Relaxed point defects in Ba2FeUO6 (Fm-3m)

Each is one defect in a periodic cell, named by the atoms that it adds and removes. Nearby atoms may have rearranged, and its site needn't be the most stable one. Unless it was free, the lattice is the bulk crystal's, which may come from another functional.

One interstitial Se atom (Ba16Fe8O48SeU8, net moment 48 μB), relaxed in r2SCAN+U with the lattice free:
81
Lattice="8.398 -0.0023 -8.3887 0 -8.5676 8.386 -8.398 -0.0023 -8.3887" pbc="T T T"
O 0.005 -0.021 -14.769
O 0.047 -2.149 -12.615
Ba -1.882 -2.078 -10.691
O 0.002 -4.303 -10.59
O 4.207 -0.129 -10.57
Ba 2.122 -2.154 -10.545
Se -4.191 -2.463 -8.763
O -0.115 -2.122 -8.453
O 0.084 -6.491 -8.415
O -2.101 -4.63 -8.368
U -0.007 -4.322 -8.432
O 2.133 -4.208 -8.431
Fe 4.208 -4.229 -8.427
O 4.206 -2.236 -8.359
O 2.031 -0.069 -8.422
U 4.208 -0.119 -8.424
O 6.385 -0.073 -8.423
O -4.19 -1.626 -7.164
O -4.191 -4.553 -6.389
O 0.012 -0.018 -6.38
Ba -2.073 -6.502 -6.3
Ba 2.089 -6.323 -6.285
O 0.03 -4.268 -6.27
O 4.207 -4.282 -6.334
Ba -6.468 -2.171 -6.268
Ba -1.913 -2.171 -6.269
Ba 2.1 -2.156 -6.326
Ba 6.316 -2.156 -6.326
O 0.015 -6.368 -4.256
U -4.19 -4.264 -4.26
O -4.189 -2.088 -4.317
O -2.116 -8.557 -4.233
Fe -4.19 -8.548 -4.174
U 0.035 -8.533 -4.245
O 2.167 -8.539 -4.241
O -4.191 -6.433 -4.192
O -6.349 -4.282 -4.24
O -2.031 -4.283 -4.241
Fe 0.004 -4.305 -4.232
O 2.039 -4.233 -4.217
U 4.208 -4.248 -4.172
O 6.377 -4.234 -4.218
O -0.03 -2.147 -4.227
O 4.208 -2.066 -4.184
O 4.207 -6.386 -4.013
Ba 1.899 -2.076 -2.303
O -4.191 -8.397 -2.182
Ba -6.285 -6.391 -2.162
Ba -2.095 -6.391 -2.162
O 0.014 -4.3 -2.201
Ba -2.104 -2.151 -2.157
O 0.006 -8.547 -2.093
Ba 2.109 -6.464 -2.129
Ba 6.307 -6.463 -2.129
O -4.189 -4.159 -2.118
O 4.209 -4.312 -2.047
O 4.211 -6.592 -0.16
O -4.189 -6.18 -0.154
O 0.136 -2.12 -0.064
Fe -8.36 -8.551 -0.037
Fe -0.021 -8.551 -0.037
O -6.3 -8.428 -0.002
O -2.08 -8.431 -0.003
U -4.19 -8.284 0.027
O -0.069 -6.487 -0.026
O 2.119 -4.631 0.019
U 0.025 -4.319 -0.043
O -2.116 -4.202 -0.041
Fe 4.207 -4.732 0.064
O 4.209 -8.564 2.118
Ba 2.09 -6.5 2.089
Ba -2.071 -6.321 2.103
O -0.01 -4.266 2.119
O -4.189 -7.928 2.189
Fe -4.19 -8.505 4.109
O -2.15 -8.536 4.149
U -0.017 -8.53 4.144
O 0.004 -6.366 4.132
O 2.134 -8.556 4.154
Fe 0.013 -4.303 4.157
O 0.013 -8.544 6.296
